Relaxed structures: Fd-3m MgSc2S4(100) on P63mc GaN(11-20)

1 cell of MgSc2S4(100) on 2 of GaN(11-20), with [01-1] along [1-101]; the film is strained by +3.7% and −2.5% in the plane and −0.5% along its normal. The learned potential PET-MAD placed the film on the substrate, for up to three pairs of terminations. DFT then relaxed up to 6 Å on each side of the interface, with the rest of the substrate held and the rest of the film rigid, and the same atoms of each slab alone.

The interface (48 Ga, 7 Mg, 48 N, 28 S and 14 Sc atoms), relaxed in r2SCAN+rVV10:
145
Lattice="5.1828 5.512 0 -5.1828 5.512 0 0 0 51.2" pbc="T T F"
N 0.658 4.575 6.641
N -1.933 6.446 6.64
N 3.25 6.446 6.64
N 0.658 10.087 6.641
Ga -0.126 0.725 6.868
Ga -2.718 4.783 6.866
Ga 2.465 4.783 6.866
Ga -0.126 6.237 6.868
N 0.642 1.835 8.227
N -1.95 3.675 8.227
Ga -0.001 3.653 8.188
N 3.233 3.675 8.227
N 0.642 7.347 8.227
Ga -2.591 7.369 8.189
Ga 2.592 7.369 8.189
Ga -0.002 9.165 8.188
Ga -0.005 0.911 9.844
Ga -2.597 4.6 9.844
N 0.632 4.583 9.816
Ga 2.586 4.6 9.844
N -1.96 6.439 9.816
Ga -0.005 6.424 9.844
N 3.223 6.439 9.816
N 0.632 10.095 9.816
N 0.639 1.837 11.411
N -1.953 3.675 11.411
Ga 0 3.675 11.411
N 3.23 3.675 11.411
Ga -2.592 7.349 11.411
N 0.639 7.349 11.411
Ga 2.591 7.349 11.411
Ga 0 9.187 11.411
Ga 0 0.919 13.002
Ga -2.592 4.593 13.002
N 0.639 4.593 13.002
Ga 2.591 4.593 13.002
N -1.953 6.431 13.002
Ga 0 6.431 13.002
N 3.23 6.431 13.002
N 0.639 10.105 13.002
N 0.639 1.837 14.593
N -1.953 3.675 14.593
Ga 0 3.675 14.593
N 3.23 3.675 14.593
Ga -2.592 7.349 14.593
N 0.639 7.349 14.593
Ga 2.591 7.349 14.593
Ga 0 9.187 14.593
Ga 0 0.919 16.185
Ga -2.592 4.593 16.185
N 0.639 4.593 16.185
Ga 2.591 4.593 16.185
N -1.953 6.431 16.185
Ga 0 6.431 16.185
N 3.23 6.431 16.185
N 0.639 10.105 16.185
N 0.639 1.837 17.776
N -1.953 3.675 17.776
Ga 0 3.675 17.776
N 3.23 3.675 17.776
Ga -2.592 7.349 17.776
N 0.639 7.349 17.776
Ga 2.591 7.349 17.776
Ga 0 9.187 17.776
Ga -0.003 0.921 19.367
Ga -2.589 4.593 19.363
N 0.645 4.598 19.355
Ga 2.597 4.595 19.368
N -1.953 6.429 19.359
Ga -0.001 6.433 19.366
N 3.231 6.431 19.367
N 0.643 10.112 19.36
N -1.953 3.667 20.933
Ga -0.005 3.671 20.915
N 3.234 3.672 20.943
Ga -0.003 9.176 20.921
N 0.64 1.836 20.965
Ga -2.583 7.345 20.954
N 0.637 7.341 20.953
Ga 2.59 7.341 20.971
Ga -0.025 0.903 22.542
N 0.668 4.588 22.522
N -1.946 6.395 22.521
N 0.656 10.127 22.543
Ga -2.58 4.572 22.567
Ga 2.616 4.578 22.59
Ga 0.01 6.409 22.579
N 3.232 6.408 22.56
Ga -0.147 3.545 23.862
Ga -0.101 8.958 23.852
N -1.942 3.609 24.063
N 3.271 3.615 24.086
N 0.657 7.316 24.127
Ga -2.537 7.364 24.089
Ga 2.527 7.378 24.143
N 0.669 1.863 24.155
Sc 0.51 0.984 25.968
S -2.223 6.114 25.991
S 3.265 6.221 26.05
Mg -1.364 7.695 27.504
S 0.472 1.472 28.506
S -2.108 3.793 28.5
Sc 3.059 6.786 28.47
S 2.915 4.091 28.676
S 0.467 6.586 28.663
Sc 0.316 4.024 28.868
Mg -3.39 5.333 29.876
S 3.034 6.587 31.125
Sc 3.065 4.001 31.244
S 0.486 4.18 31.301
Sc 0.482 6.803 31.251
S -2.103 6.89 31.302
S 0.428 9.377 31.306
Mg -0.863 2.593 32.565
S 3.048 3.825 33.82
S 0.404 6.868 33.818
Sc -2.161 6.723 33.887
Sc 0.43 9.479 33.886
S 0.457 1.068 33.953
S -2.187 4.113 33.955
Mg 1.728 5.35 35.209
Sc 0.432 1.216 36.531
Sc -2.162 3.97 36.533
S -2.197 6.596 36.465
S 0.467 9.615 36.461
S 0.393 3.84 36.6
S 3.061 6.859 36.601
Mg -0.863 8.105 37.855
S 0.397 1.379 39.074
S -2.089 3.776 39.109
Sc 0.505 3.967 39.178
S 0.524 6.584 39.188
Sc 3.068 6.683 39.186
S 3.068 4.118 39.322
Mg -3.648 5.185 40.296
S -2.148 6.803 41.449
S 0.42 4.131 41.703
Sc 0.407 6.686 41.665
S 2.958 6.572 41.866
Sc 3.043 3.88 42.04
S 0.591 9.322 42.071
Mg -1.883 3.406 42.63
Sc -2.998 6.419 43.729
S 2.781 3.123 44.314
S -1.73 4.697 44.591

The strained slab of Fd-3m MgSc2S4(100) alone (7 Mg, 28 S and 14 Sc atoms), relaxed in r2SCAN+rVV10:
49
Lattice="5.1828 5.512 0 -5.1828 5.512 0 0 0 33.6" pbc="T T F"
S -2.322 7.029 7.291
S 4.37 5.15 8.035
Sc -3.674 5.694 8.581
Mg -1.048 8.286 8.796
S -2.246 3.971 9.987
Sc 3.255 6.334 10.063
S 0.59 6.616 10.218
S 0.497 1.493 10.511
S 2.781 3.919 10.547
Sc 0.251 4.089 10.525
Mg -3.312 5.326 11.785
S 3.051 6.614 12.771
Sc 0.511 6.848 12.883
Sc 2.994 4.04 13.022
S 0.385 4.253 12.983
S 0.394 9.393 13.041
S -2.058 6.933 13.07
Mg -0.85 2.596 14.291
S 3.061 3.828 15.546
S 0.417 6.871 15.544
Sc -2.148 6.726 15.613
Sc 0.443 9.482 15.611
S 0.471 1.071 15.679
S -2.173 4.115 15.681
Mg 1.742 5.353 16.935
S -2.184 6.598 18.19
S 0.481 9.618 18.187
Sc 0.445 1.218 18.256
S 0.406 3.843 18.325
Sc -2.148 3.973 18.259
S 3.074 6.862 18.326
Mg -0.85 8.108 19.581
S 0.41 1.382 20.8
S -2.075 3.779 20.835
Sc 0.518 3.97 20.903
S 0.537 6.587 20.914
Sc 3.082 6.686 20.912
S 3.081 4.121 21.048
Mg -3.635 5.188 22.022
S -2.135 6.806 23.175
S 0.433 4.134 23.428
Sc 0.42 6.688 23.39
S 2.971 6.575 23.592
Sc 3.057 3.883 23.766
S 0.604 9.324 23.797
Mg -1.87 3.408 24.356
Sc -2.985 6.422 25.455
S 2.794 3.126 26.04
S -1.717 4.7 26.316
